Relaxed structures from a DFT study of these cases:
- N on O's site with added H near the interface of amorphous Al2O3 on bixbyite In2O3(001)
- N on O's site near the interface of amorphous Al2O3 on bixbyite In2O3(001)

They can include metastable forms and reference structures, such as a clean host or a free molecule. Learned potentials proposed many of the starting structures, and made any amorphous part.

A periodic cell (Al44HIn48NO137, charge +1, net moment 1 μB), relaxed in HSE06:
231
Lattice="10.1571 0 0 0 10.1571 0 0 0 26.5713" pbc="T T T"
O 9.595 3.229 -0.002
O 6.465 4.006 0.167
O 1.959 4.501 0.266
O 3.882 9.488 0.363
In 2.689 7.783 0.958
In 7.88 2.696 1.122
In 0.096 4.958 1.084
In 0.221 9.843 1.08
In 2.72 2.796 1.245
In 7.622 7.763 1.154
In 5.299 0.577 1.252
In 5.363 5.439 1.272
O 9.319 1.248 2.101
O 1.205 6.438 2.141
O 6.323 9.1 2.134
O 4.202 4.05 2.241
O 4.016 6.798 2.334
O 1.724 9.174 2.416
O 8.75 4.14 2.481
O 6.803 6.351 2.528
O 9.084 8.673 2.478
O 3.672 1.349 2.552
O 6.506 1.738 2.63
O 1.382 3.639 2.686
In 7.832 0.133 3.323
In 2.661 5.252 3.311
In 0.491 7.767 3.645
In 9.986 2.682 3.675
In 5.528 7.772 3.662
In 4.924 2.688 3.761
In 2.671 0.165 3.987
In 7.802 5.232 4.054
O 1.357 1.71 4.83
O 6.449 3.693 4.822
O 9.116 6.814 4.798
O 4.016 8.737 4.754
O 8.753 1.282 4.863
O 3.666 4.15 4.911
O 1.741 6.367 4.875
O 6.797 9.2 4.851
O 6.326 6.449 5.232
O 1.264 9.12 5.203
O 4.105 1.347 5.276
O 9.214 4.042 5.253
In 0.164 0.508 6.206
In 2.693 2.717 6.213
In 7.785 2.706 6.21
In 5.227 4.913 6.228
In 0.169 5.594 6.202
In 2.683 7.79 6.199
In 7.761 7.788 6.193
In 5.235 9.976 6.191
O 6.346 1.372 7.168
O 1.277 4.063 7.199
O 4.106 6.451 7.201
O 9.188 9.133 7.153
O 6.804 4.13 7.545
O 8.745 6.374 7.542
O 3.651 9.217 7.537
O 1.721 1.3 7.574
O 9.121 1.74 7.63
O 1.351 6.824 7.627
O 6.417 8.765 7.614
O 4.03 3.681 7.67
In 7.759 0.182 8.365
In 2.689 5.262 8.412
In 0.501 2.724 8.739
In 5.578 2.709 8.743
In 4.866 7.813 8.728
In 9.968 7.802 8.714
In 2.68 0.184 9.084
In 7.788 5.245 9.06
O 6.416 6.82 9.805
O 6.796 1.288 9.926
O 4.023 1.752 9.924
O 9.127 3.684 9.863
O 1.333 8.777 9.853
O 8.732 9.229 9.891
O 1.717 4.165 9.97
O 3.63 6.407 9.972
O 1.256 1.398 10.335
O 6.376 4.062 10.279
O 9.22 6.455 10.306
O 4.089 9.168 10.305
In 5.241 5.593 11.214
In 7.744 7.803 11.192
In 0.106 10.029 11.242
In 5.201 0.544 11.284
In 2.684 2.728 11.309
In 7.782 2.719 11.251
In 0.156 4.915 11.284
In 2.678 7.851 11.287
O 4.138 4.076 12.175
O 6.291 9.127 12.189
O 9.168 1.387 12.359
O 1.243 6.46 12.416
O 6.838 6.332 12.531
O 6.411 1.802 12.623
O 8.754 4.137 12.608
O 9.049 8.801 12.583
O 1.655 9.239 12.575
O 1.365 3.695 12.725
O 4.038 6.907 12.705
O 3.601 1.347 12.827
In 7.663 0.131 13.399
In 2.745 5.295 13.417
In 4.916 2.743 13.834
In 5.671 7.643 13.763
In 0.335 7.833 13.764
In 9.979 2.773 13.852
In 7.888 5.291 14.136
In 2.427 0.205 14.19
O 3.78 4.201 14.819
O 8.867 7.02 14.824
O 6.874 8.935 14.862
O 1.002 1.553 15.089
O 6.69 3.532 15.079
N 3.938 9.01 15.109
O 8.602 1.081 15.185
O 5.722 1.213 15.212
O 6.122 6.099 15.212
O 9.302 4.14 15.308
H 3.539 8.088 15.32
O 0.963 9.13 15.252
O 2.348 6.376 15.39
Al 7.191 1.96 15.787
Al 7.949 8.071 15.94
Al 10.063 0.222 16.061
Al 4.717 0.186 16.189
O 3.267 1.159 16.263
Al 6.053 4.712 16.26
Al 3.093 4.866 16.329
O 1.571 3.894 16.412
Al 1.853 2.114 16.728
Al 10.135 4.68 16.734
Al 1.68 7.02 16.915
O 9.102 9.053 16.905
O 4.648 4.072 17.135
O 0.052 6.397 17.175
O 7.475 4.845 17.402
O 7.035 7.575 17.353
O 0.597 1.067 17.527
O 7.264 2.034 17.552
O 5.554 9.884 17.622
O 2.826 5.945 17.792
O 1.436 8.405 18.011
O 9.741 3.871 18.333
Al 7.974 3.42 18.442
Al 7.595 6.302 18.404
Al 9.808 8.194 18.363
O 2.431 2.784 18.46
Al 4.159 3.193 18.592
Al 5.845 8.267 18.603
Al 6.492 0.799 18.748
O 4.12 7.958 18.953
Al 0.757 0.725 19.276
O 4.98 1.784 19.38
Al 1.095 3.594 19.383
O 6.208 6.568 19.4
O 8.898 6.973 19.44
Al 2.581 8.682 19.357
Al 3.379 6.184 19.5
O 6.821 9.386 19.608
O 9.735 9.558 19.6
O 2.445 0.238 19.743
O 6.915 3.89 19.733
O 4.295 4.529 19.71
O 7.702 1.442 20.03
O 0.312 2.194 20.194
O 1.88 4.863 20.304
O 2.118 7.311 20.337
Al 5.959 5.302 20.62
Al 8.235 9.839 20.675
Al 3.938 0.998 20.79
Al 6.51 2.564 20.948
O 4.31 6.271 21.226
Al 8.581 6.788 21.264
O 3.111 2.457 21.532
Al 3.716 4.205 21.466
Al 9.301 2.272 21.608
O 5.55 1.222 21.744
O 7.331 5.673 21.731
Al 1.675 6.153 21.684
O 5.474 3.941 21.823
O 7.91 8.375 21.805
O 3.737 9.502 21.78
O 9.186 0.537 22.022
O 10.061 6.118 22.014
O 7.786 2.948 22.119
Al 4 7.725 22.218
O 0.172 3.401 22.529
O 2.531 4.662 22.725
Al 1.844 2.853 22.845
O 2.42 7.344 22.887
O 1.498 0.975 22.953
Al 6.957 4.234 23.112
Al 2.944 0.007 23.217
Al 0.017 0.079 23.418
Al 9.968 4.964 23.423
Al 6.956 8.308 23.355
Al 5.742 1.194 23.495
O 5.239 7.749 23.494
O 0.131 8.577 23.967
O 6.917 10.034 23.989
O 4.12 0.93 24.132
O 6.178 2.737 24.18
O 8.443 4.688 24.183
O 6.142 5.405 24.178
O 7.969 7.402 24.446
O 1.676 3.141 24.617
O 0.883 5.87 24.564
Al 1.777 7.71 24.566
O 2.513 9.361 24.669
O 9.505 1.063 24.789
Al 4.846 6.357 24.911
Al 2.344 4.862 25.158
O 4.126 4.593 25.312
Al 7.506 5.832 25.262
Al 7.941 0.362 25.388
Al 9.468 7.795 25.412
O 3.157 6.821 25.473
Al 0.483 2.257 25.594
Al 5.28 3.274 25.595
Al 3.238 0.484 25.766
O 6.044 6.728 26.3
O 0.898 8.083 26.334
O 8.633 9.164 26.325
O 4.227 2.012 26.443
O 1.6 1.175 26.547
O 6.956 1.175 26.53
O 8.807 6.36 26.549
